Relaxed structures from a DFT study of Si on Ga's site at the As core of the 30° Shockley partial in GaAs (F-43m)

They can include metastable forms and reference structures, such as a clean host or a free molecule. Learned potentials proposed many of the starting structures, and made any amorphous part.

The defect in the dipole's cell (As288Ga287Si, charge -1), relaxed in r2SCAN:
576
Lattice="21.4436 -19.6645 0.9696 20.3312 19.6645 -0.8532 0 0 16.0337" pbc="T T T"
As 12.496 9.398 -0.355
Ga 28.729 10.252 -0.291
As 17.195 6.131 -0.183
As 24.156 6.128 -0.152
Ga 26.462 6.95 -0.206
As 19.493 9.397 -0.162
As 26.433 9.402 -0.211
Ga 14.829 10.212 -0.23
Ga 21.811 10.214 -0.157
As 14.855 12.673 -0.203
Ga 24.131 13.493 -0.153
As 21.916 2.854 -0.072
Ga 17.258 3.679 -0.116
Ga 24.22 3.676 -0.099
Ga 19.516 6.943 -0.15
As 21.817 12.668 -0.121
Ga 17.188 13.486 -0.129
As 24.167 15.944 -0.075
Ga 22.027 0.402 0.044
As 17.251 15.942 -0.042
Ga 19.584 16.775 -0.014
Ga 15.111 0.416 0.061
Ga 26.86 -2.859 0.237
As 12.805 -0.415 0.162
Ga 12.921 -2.894 0.284
As 29.295 -6.943 0.404
Ga 10.7 -6.178 0.433
As 10.658 -3.747 0.423
As 31.642 -3.588 0.395
Ga 31.623 -6.071 0.497
As 8.393 -6.977 0.59
Ga 6.142 -2.88 0.717
Ga 33.998 -2.808 0.863
As 6.293 -0.423 0.907
Ga 4.018 0.414 0.953
As 41.208 -0.426 1.116
Ga 38.925 0.412 1.17
As 4.241 2.872 1.211
As 34.159 -0.366 1.282
Ga 6.603 3.663 1.286
As 6.645 6.128 1.382
Ga 34.489 3.749 1.506
As 34.528 6.191 1.534
Ga 8.987 6.915 1.561
Ga 11.329 10.249 1.62
As 11.429 2.726 1.726
As 32.189 2.997 1.674
As 13.677 6.103 1.729
Ga 29.91 7.009 1.668
As 29.891 9.449 1.688
As 9.494 -0.521 1.793
Ga 13.751 3.639 1.817
Ga 27.681 3.685 1.848
As 27.624 6.142 1.788
Ga 16.009 6.931 1.807
As 15.997 9.391 1.787
As 22.969 9.397 1.843
Ga 18.325 10.21 1.839
Ga 25.279 10.219 1.804
As 25.277 12.67 1.836
As 18.434 2.859 1.91
As 25.384 2.858 1.909
Ga 20.747 3.673 1.919
As 20.683 6.126 1.862
Ga 22.997 6.944 1.853
As 18.343 12.667 1.876
Ga 20.666 13.49 1.893
As 23.219 -0.42 2.046
As 30.041 -0.409 1.952
Ga 25.519 0.405 2.008
As 20.72 15.946 1.979
Ga 23.044 16.78 1.956
As 16.257 -0.415 2.083
Si 11.614 0.34 2.1
Ga 18.561 0.409 2.054
As 18.73 -16.788 2.212
Ga 21.045 -15.96 2.182
As 21.043 -3.686 2.186
Ga 16.392 -2.868 2.202
Ga 23.355 -2.871 2.19
As 21.108 -13.504 2.255
Ga 16.499 -12.666 2.31
Ga 23.43 -12.687 2.269
As 16.502 -10.215 2.329
As 23.451 -10.23 2.293
Ga 18.812 -9.405 2.289
Ga 25.777 -9.42 2.338
As 18.79 -6.952 2.268
As 25.769 -6.962 2.308
Ga 14.144 -6.146 2.337
Ga 21.102 -6.139 2.256
As 14.097 -3.692 2.279
As 28.052 -3.682 2.284
Ga 30.371 -2.823 2.32
Ga 11.867 -9.4 2.445
Ga 28.094 -6.14 2.38
Ga 9.55 -2.862 2.447
Ga 32.167 0.656 2.375
As 30.453 -10.269 2.489
As 11.838 -6.949 2.451
As 32.793 -6.938 2.538
Ga 7.25 -6.166 2.618
As 7.269 -3.725 2.684
Ga 35.135 -6.151 2.759
As 35.189 -3.693 2.845
Ga 37.546 -2.891 2.94
Ga 7.569 0.406 2.944
As 2.872 -0.418 2.959
Ga 0.578 0.416 3.029
As 37.783 -0.438 3.154
Ga 35.502 0.365 3.248
As 7.777 2.844 3.319
As 35.617 2.854 3.459
Ga 10.147 3.561 3.644
As 10.171 6.052 3.597
Ga 33.376 7.004 3.55
Ga 31.084 3.853 3.687
As 31.05 6.268 3.676
Ga 12.491 6.924 3.706
As 12.495 9.4 3.652
Ga 28.739 10.235 3.717
As 28.842 2.864 3.84
As 17.192 6.127 3.829
Ga 26.467 6.955 3.799
As 19.492 9.395 3.845
As 26.435 9.406 3.797
Ga 14.827 10.217 3.778
As 14.848 12.681 3.807
As 14.941 2.856 3.861
As 21.919 2.854 3.933
Ga 17.264 3.676 3.899
Ga 24.221 3.673 3.907
As 24.162 6.128 3.854
Ga 19.515 6.942 3.859
Ga 21.811 10.214 3.851
As 21.82 12.669 3.887
Ga 17.181 13.489 3.882
Ga 24.135 13.493 3.858
As 24.179 15.949 3.938
Ga 22.054 0.403 4.036
Ga 28.913 0.382 3.977
As 17.237 15.945 3.976
Ga 19.569 16.777 3.996
As 12.726 -0.401 4.141
As 19.757 -0.417 4.051
As 26.629 -0.423 4.054
Ga 15.069 0.414 4.064
As 22.193 -16.785 4.177
Ga 17.579 -15.964 4.232
Ga 24.527 -15.962 4.189
As 17.572 -3.687 4.202
As 24.533 -3.695 4.218
Ga 19.874 -2.869 4.177
As 17.641 -13.505 4.297
As 24.589 -13.504 4.275
Ga 19.953 -12.685 4.266
Ga 26.923 -12.695 4.342
As 19.968 -10.228 4.29
Ga 15.346 -9.405 4.342
Ga 22.285 -9.413 4.292
As 15.322 -6.957 4.323
As 22.268 -6.958 4.269
Ga 17.627 -6.14 4.269
Ga 24.588 -6.149 4.296
Ga 12.916 -2.885 4.271
Ga 26.849 -2.868 4.252
As 13.042 -10.222 4.416
As 26.953 -10.23 4.358
As 29.299 -6.94 4.411
As 31.657 -3.586 4.4
Ga 29.287 -9.415 4.464
Ga 10.675 -6.13 4.475
Ga 31.628 -6.07 4.502
As 10.624 -3.662 4.495
As 8.388 -6.985 4.604
Ga 6.166 -2.895 4.734
Ga 34.037 -2.846 4.855
As 6.362 -0.433 4.91
Ga 32.249 0.653 4.858
Ga 4.061 0.416 4.969
As 41.167 -0.422 5.125
Ga 38.875 0.414 5.201
As 4.243 2.876 5.222
As 34.369 -0.432 5.276
Ga 6.591 3.687 5.307
As 6.643 6.145 5.39
Ga 34.51 3.755 5.478
As 34.535 6.194 5.53
As 32.226 2.977 5.636
Ga 8.991 6.914 5.566
Ga 11.328 10.251 5.628
As 11.38 2.789 5.735
As 13.678 6.11 5.74
Ga 29.905 7.011 5.708
As 29.892 9.446 5.711
Ga 13.721 3.646 5.827
Ga 27.672 3.686 5.826
As 27.619 6.142 5.797
Ga 16.009 6.934 5.817
As 15.998 9.393 5.793
Ga 18.326 10.208 5.847
Ga 25.273 10.204 5.814
As 30.239 -0.351 5.947
As 18.444 2.858 5.919
As 25.377 2.856 5.918
Ga 20.754 3.672 5.928
As 20.684 6.124 5.869
Ga 22.997 6.938 5.858
As 22.963 9.39 5.851
As 18.343 12.664 5.881
As 25.261 12.652 5.852
Ga 20.665 13.488 5.899
As 16.297 -0.422 6.046
Ga 18.59 0.408 6.032
Ga 25.484 0.402 6.043
As 20.715 15.943 5.98
Ga 23.034 16.781 5.961
As 23.195 -0.424 6.066
As 18.718 -16.786 6.223
Ga 21.038 -15.959 6.192
As 21.041 -3.688 6.196
Ga 16.409 -2.875 6.197
Ga 23.351 -2.875 6.2
As 21.104 -13.502 6.264
Ga 16.505 -12.665 6.314
Ga 23.427 -12.683 6.278
As 16.505 -10.216 6.337
As 23.452 -10.225 6.302
Ga 18.813 -9.405 6.297
As 18.789 -6.953 6.276
As 25.776 -6.953 6.318
Ga 14.158 -6.153 6.328
Ga 21.1 -6.14 6.265
As 14.115 -3.696 6.259
As 28.074 -3.662 6.289
Ga 30.399 -2.785 6.319
Ga 11.582 0.382 6.255
Ga 11.88 -9.442 6.431
Ga 25.779 -9.413 6.351
As 11.868 -7.004 6.42
Ga 28.105 -6.125 6.387
As 30.453 -10.27 6.494
As 32.789 -6.936 6.548
Ga 7.234 -6.205 6.636
Ga 9.525 -3.001 6.622
As 7.225 -3.769 6.725
Ga 35.129 -6.149 6.777
As 35.172 -3.69 6.879
As 2.852 -0.417 6.941
Ga 37.524 -2.878 6.957
Ga 0.57 0.419 7.008
Ga 7.334 0.42 7.016
As 37.699 -0.417 7.196
As 9.508 -0.621 7.292
Ga 35.406 0.447 7.33
As 7.753 2.845 7.326
As 35.597 2.906 7.478
As 10.155 6.075 7.617
Ga 33.377 6.984 7.557
Ga 10.142 3.593 7.661
Ga 31.084 3.729 7.674
As 31.071 6.18 7.675
Ga 12.487 6.929 7.716
As 12.494 9.404 7.66
Ga 28.727 10.23 7.73
As 28.812 2.884 7.839
As 17.198 6.132 7.836
Ga 26.46 6.941 7.811
As 26.43 9.391 7.807
Ga 14.828 10.214 7.786
As 14.853 12.674 7.813
Ga 28.996 0.44 7.912
As 14.95 2.85 7.857
As 21.919 2.852 7.944
Ga 17.263 3.681 7.901
Ga 24.222 3.673 7.918
As 24.155 6.124 7.864
Ga 19.518 6.943 7.867
As 19.491 9.396 7.855
Ga 21.808 10.21 7.86
As 21.808 12.664 7.897
Ga 17.185 13.486 7.886
Ga 24.12 13.483 7.871
As 26.695 -0.411 8.033
As 17.243 15.942 7.972
As 24.14 15.935 7.95
Ga 19.572 16.776 8
As 12.959 -0.462 8.123
As 19.738 -0.417 8.065
Ga 15.205 0.409 8.056
Ga 22.034 0.399 8.053
As 22.189 -16.784 8.184
Ga 17.578 -15.956 8.247
Ga 24.521 -15.959 8.202
As 17.569 -3.689 8.212
As 24.539 -3.686 8.226
Ga 19.87 -2.868 8.186
As 17.637 -13.497 8.309
As 24.588 -13.501 8.281
Ga 19.95 -12.681 8.277
As 19.968 -10.224 8.3
Ga 15.341 -9.411 8.349
Ga 22.285 -9.41 8.302
As 15.319 -6.96 8.331
As 22.27 -6.954 8.278
Ga 17.624 -6.142 8.279
Ga 24.592 -6.143 8.305
Ga 12.982 -2.924 8.286
Ga 26.859 -2.86 8.254
Ga 26.924 -12.698 8.36
As 13.038 -10.238 8.426
As 26.952 -10.233 8.37
As 29.295 -6.941 8.42
As 31.642 -3.586 8.412
Ga 29.286 -9.417 8.472
Ga 10.733 -6.306 8.47
Ga 31.623 -6.069 8.513
As 10.755 -3.899 8.482
As 8.394 -7.004 8.615
Ga 6.108 -2.896 8.756
Ga 33.999 -2.806 8.878
As 6.149 -0.431 8.951
Ga 3.908 0.432 9.007
As 41.19 -0.424 9.116
Ga 38.912 0.414 9.176
As 4.22 2.879 9.24
As 34.162 -0.364 9.297
Ga 6.589 3.664 9.332
As 6.639 6.129 9.409
Ga 34.489 3.75 9.523
As 34.526 6.192 9.552
Ga 8.981 6.924 9.586
Ga 11.327 10.252 9.638
As 11.43 2.795 9.715
As 32.189 2.997 9.691
As 13.691 6.127 9.743
Ga 29.909 6.997 9.686
As 29.895 9.433 9.708
As 9.581 -0.636 9.847
Ga 13.742 3.668 9.822
As 27.622 6.134 9.806
Ga 16.017 6.945 9.825
As 16.001 9.401 9.803
Ga 25.275 10.208 9.821
As 18.441 2.859 9.926
As 25.382 2.855 9.927
Ga 20.75 3.675 9.935
Ga 27.679 3.679 9.866
As 20.685 6.126 9.878
Ga 22.996 6.94 9.869
As 22.965 9.392 9.86
Ga 18.326 10.213 9.856
As 18.337 12.669 9.893
As 25.269 12.657 9.855
Ga 20.657 13.487 9.912
As 30.041 -0.409 9.971
Ga 25.514 0.402 10.027
As 20.699 15.941 9.995
Ga 23.013 16.776 9.979
As 16.317 -0.42 10.092
As 23.212 -0.42 10.067
Ga 11.777 0.374 10.092
Ga 18.599 0.409 10.066
As 18.723 -16.786 10.228
Ga 21.037 -15.956 10.2
As 21.04 -3.684 10.206
Ga 16.419 -2.873 10.215
Ga 23.352 -2.871 10.208
As 21.104 -13.5 10.272
Ga 16.497 -12.664 10.329
Ga 23.426 -12.684 10.288
As 16.499 -10.212 10.35
As 23.449 -10.227 10.311
Ga 18.81 -9.403 10.307
As 25.767 -6.961 10.328
As 18.787 -6.95 10.288
Ga 14.166 -6.164 10.348
Ga 21.099 -6.137 10.274
As 14.135 -3.713 10.293
As 28.051 -3.683 10.302
Ga 30.371 -2.823 10.338
Ga 25.776 -9.419 10.362
Ga 28.094 -6.141 10.398
Ga 9.579 -3.032 10.442
Ga 32.168 0.656 10.393
As 30.449 -10.263 10.507
Ga 11.889 -9.468 10.46
As 11.886 -7.041 10.468
As 32.792 -6.936 10.554
Ga 7.242 -6.188 10.639
As 7.255 -3.749 10.706
Ga 35.134 -6.15 10.776
As 35.187 -3.692 10.862
Ga 7.487 0.355 10.906
Ga 37.544 -2.89 10.958
As 2.777 -0.424 10.985
Ga 0.512 0.421 11.046
As 37.784 -0.436 11.171
Ga 35.503 0.366 11.266
As 7.807 2.796 11.319
As 35.614 2.856 11.479
Ga 10.178 3.575 11.648
As 10.167 6.064 11.617
Ga 33.38 6.997 11.579
Ga 31.084 3.851 11.706
As 31.051 6.266 11.696
Ga 12.491 6.93 11.719
As 12.495 9.405 11.669
Ga 28.737 10.23 11.732
As 17.197 6.131 11.843
Ga 26.465 6.951 11.816
As 26.434 9.4 11.814
Ga 14.827 10.221 11.795
As 14.846 12.683 11.825
As 14.944 2.854 11.862
As 28.841 2.863 11.858
Ga 17.258 3.678 11.908
Ga 24.219 3.672 11.926
As 24.16 6.126 11.872
Ga 19.517 6.943 11.875
As 19.493 9.396 11.862
Ga 21.81 10.213 11.868
As 21.815 12.666 11.903
Ga 17.18 13.49 11.901
Ga 24.127 13.489 11.874
As 24.166 15.94 11.946
Ga 28.911 0.382 11.995
As 21.916 2.854 11.951
As 17.232 15.945 11.995
Ga 19.562 16.777 12.018
As 19.75 -0.414 12.088
As 26.626 -0.423 12.073
Ga 15.128 0.406 12.063
Ga 22.049 0.402 12.063
As 22.177 -16.783 12.197
Ga 24.513 -15.956 12.218
As 17.571 -3.683 12.232
As 24.529 -3.693 12.237
Ga 19.872 -2.866 12.201
As 12.859 -0.437 12.156
Ga 17.575 -15.962 12.251
As 17.638 -13.502 12.316
As 24.584 -13.5 12.294
Ga 19.95 -12.683 12.286
As 19.964 -10.226 12.309
Ga 22.282 -9.412 12.311
As 22.265 -6.956 12.288
Ga 17.625 -6.136 12.294
Ga 24.586 -6.146 12.315
Ga 12.949 -2.893 12.277
Ga 26.847 -2.868 12.27
Ga 26.924 -12.704 12.373
As 26.953 -10.237 12.38
Ga 15.345 -9.4 12.367
As 15.321 -6.95 12.357
As 29.298 -6.941 12.431
As 31.657 -3.587 12.418
As 13.047 -10.233 12.456
Ga 29.286 -9.418 12.487
Ga 10.713 -6.208 12.457
Ga 31.628 -6.071 12.521
As 10.693 -3.779 12.462
As 8.399 -6.995 12.617
Ga 6.14 -2.874 12.746
Ga 34.038 -2.846 12.873
As 6.255 -0.421 12.902
Ga 32.252 0.651 12.877
Ga 3.99 0.412 12.964
As 41.151 -0.423 13.161
Ga 38.865 0.413 13.228
As 4.237 2.866 13.235
As 34.373 -0.432 13.295
Ga 6.612 3.626 13.322
As 6.651 6.103 13.407
Ga 34.51 3.755 13.503
As 34.535 6.195 13.561
Ga 8.99 6.902 13.59
Ga 11.327 10.247 13.647
As 9.428 -0.582 13.708
As 11.425 2.79 13.723
As 32.227 2.977 13.655
Ga 29.904 7.015 13.726
As 29.891 9.451 13.73
Ga 13.731 3.665 13.826
Ga 27.671 3.688 13.845
As 13.689 6.124 13.75
As 27.619 6.144 13.815
Ga 16.016 6.944 13.83
As 16.003 9.401 13.809
Ga 25.276 10.213 13.829
As 18.437 2.859 13.934
As 25.376 2.857 13.936
Ga 20.748 3.673 13.945
As 20.684 6.125 13.887
Ga 22.997 6.941 13.875
As 22.966 9.393 13.868
Ga 18.329 10.212 13.864
As 18.345 12.667 13.898
As 25.272 12.661 13.861
Ga 20.666 13.489 13.917
As 30.24 -0.352 13.964
As 20.719 15.944 13.997
Ga 23.038 16.779 13.975
As 16.271 -0.414 14.099
As 23.192 -0.422 14.091
Ga 11.58 0.348 14.119
Ga 18.57 0.409 14.075
Ga 25.481 0.403 14.063
As 18.713 -16.787 14.242
Ga 21.032 -15.958 14.213
As 21.037 -3.686 14.219
Ga 16.396 -2.866 14.225
Ga 23.349 -2.873 14.221
As 21.102 -13.501 14.283
Ga 16.504 -12.662 14.336
Ga 23.425 -12.682 14.298
As 23.451 -10.224 14.319
Ga 18.811 -9.402 14.319
As 25.776 -6.953 14.334
As 18.786 -6.95 14.301
Ga 21.097 -6.139 14.286
As 14.099 -3.676 14.304
As 28.074 -3.662 14.306
Ga 30.4 -2.785 14.336
As 16.502 -10.212 14.361
Ga 25.779 -9.413 14.368
Ga 14.148 -6.134 14.362
Ga 28.105 -6.125 14.405
As 30.453 -10.278 14.517
Ga 11.878 -9.428 14.466
As 11.861 -6.99 14.46
Ga 9.536 -2.867 14.46
As 32.789 -6.939 14.566
Ga 7.242 -6.172 14.64
As 7.257 -3.738 14.711
Ga 35.128 -6.15 14.797
As 35.173 -3.691 14.898
Ga 37.525 -2.879 14.979
As 2.854 -0.421 14.969
Ga 7.573 0.324 14.965
Ga 0.575 0.417 15.04
As 37.701 -0.419 15.226
As 7.786 2.788 15.346
Ga 35.407 0.444 15.354
As 35.598 2.902 15.498
Ga 10.143 3.555 15.631
As 10.17 6.049 15.64
Ga 33.373 6.998 15.584
Ga 31.085 3.733 15.692
As 31.07 6.186 15.693
Ga 12.491 6.922 15.728
Ga 28.998 0.442 15.928
As 14.941 2.857 15.868
As 28.813 2.887 15.856
As 26.698 -0.41 16.049
As 19.727 -0.415 16.097
As 22.194 -16.785 16.199
Ga 24.528 -15.961 16.213
As 17.558 -3.683 16.238
As 24.541 -3.686 16.242
Ga 19.862 -2.867 16.209
Ga 17.578 -15.958 16.267
As 17.639 -13.499 16.327
As 24.59 -13.504 16.298
Ga 19.951 -12.683 16.296
As 19.969 -10.226 16.317
Ga 22.286 -9.41 16.319
As 22.272 -6.955 16.295
Ga 17.616 -6.137 16.302
Ga 24.593 -6.142 16.321
Ga 26.929 -12.708 16.365
As 26.954 -10.24 16.382
Ga 15.336 -9.402 16.372
As 15.309 -6.95 16.359
As 13.03 -10.217 16.463
Ga 29.286 -9.42 16.49
